Relaxed crystal structures

Cu2ScInO4 (P2/m), relaxed in HSE06:
{"group": "P2/m", "cell": {"a": 5.671, "b": 3.265, "c": 6.032, "beta": 107.96}, "sites": [["In", "1a", 0, 0, 0], ["Sc", "1e", 0.5, 0.5, 0], ["Cu", "1g", 0.5, 0, 0.5], ["Cu", "1f", 0, 0.5, 0.5], ["O", "2m", 0.4007, 0, 0.1798], ["O", "2n", 0.8871, 0.5, 0.1808]]}

RbInO2 (R-3m), relaxed in HSE06:
{"group": "R-3m", "cell": {"a": 3.343, "c": 19.192}, "sites": [["Rb", "3a", 0, 0, 0], ["In", "3b", 0, 0, 0.5], ["O", "6c", 0, 0, 0.2246]]}

InAlO2 (Pna21), relaxed in HSE06:
{"group": "Pna2_1", "cell": {"a": 5.7, "b": 7.875, "c": 5.262}, "sites": [["In", "4a", 0.4248, 0.1238, 0.5], ["Al", "4a", 0.0172, 0.1271, -0.0216], ["O", "4a", 0.0089, 0.062, 0.2979], ["O", "4a", 0.2756, 0.2397, 0.8985]]}

Cu5In2Al3O10 (C2/m), relaxed in HSE06:
{"group": "C2/m", "cell": {"a": 5.282, "b": 15.139, "c": 5.962, "beta": 107.27}, "sites": [["Al", "2a", 0, 0, 0], ["Al", "4g", 0, 0.1989, 0], ["In", "4g", 0, 0.3958, 0], ["Cu", "2d", 0, 0.5, 0.5], ["Cu", "4h", 0, 0.2906, 0.5], ["Cu", "4h", 0, 0.1002, 0.5], ["O", "4i", 0.3636, 0, 0.1779], ["O", "8j", 0.374, 0.2115, 0.1751], ["O", "8j", 0.4214, 0.4001, 0.1751]]}

Tl2ScInO4 (P2/m), relaxed in HSE06:
{"group": "P2/m", "cell": {"a": 5.694, "b": 3.274, "c": 6.74, "beta": 106.49}, "sites": [["In", "1a", 0, 0, 0], ["Sc", "1e", 0.5, 0.5, 0], ["Tl", "1g", 0.5, 0, 0.5], ["Tl", "1f", 0, 0.5, 0.5], ["O", "2m", 0.7129, 0, 0.1666], ["O", "2n", 0.2283, 0.5, 0.168]]}

RbTlScInO4 (P2/m), relaxed in HSE06:
{"group": "P2/m", "cell": {"a": 5.767, "b": 3.278, "c": 6.668, "beta": 106.18}, "sites": [["In", "1a", 0, 0, 0], ["Sc", "1e", 0.5, 0.5, 0], ["Tl", "1g", 0.5, 0, 0.5], ["Rb", "1f", 0, 0.5, 0.5], ["O", "2m", 0.7108, 0, 0.1686], ["O", "2n", 0.2262, 0.5, 0.1698]]}

Cs2InAlO4 (C2221), relaxed in HSE06:
{"group": "C222_1", "cell": {"a": 8.516, "b": 8.564, "c": 8.468}, "sites": [["Al", "4a", 0.2791, 0, 0], ["In", "4b", 0, 0.2214, 0.25], ["Cs", "4a", 0.7225, 0, 0], ["Cs", "4b", 0, 0.7723, 0.25], ["O", "8c", 0.1665, 0.0761, 0.1574], ["O", "8c", 0.4018, 0.1506, 0.9266]]}

Cs2InGaO4 (I-4), relaxed in HSE06:
{"group": "I-4", "cell": {"a": 6.104, "c": 8.375}, "sites": [["Ga", "2a", 0, 0, 0], ["In", "2c", 0, 0.5, 0.25], ["Cs", "2b", 0, 0, 0.5], ["Cs", "2d", 0, 0.5, 0.75], ["O", "8g", 0.102, 0.2347, 0.1197]]}

Cu5In2Al3O10 (Cmcm), relaxed in HSE06:
{"group": "Cmcm", "cell": {"a": 15.138, "b": 5.287, "c": 11.404}, "sites": [["Al", "4a", 0, 0, 0], ["Al", "8e", 0.1989, 0, 0], ["In", "8e", 0.3959, 0, 0], ["Cu", "4c", 0, 0.3053, 0.25], ["Cu", "8g", 0.2098, 0.3169, 0.25], ["Cu", "8g", 0.3993, 0.3594, 0.25], ["O", "8f", 0, 0.3041, 0.0886], ["O", "16h", 0.2114, 0.3151, 0.0874], ["O", "16h", 0.4, 0.3623, 0.0874]]}
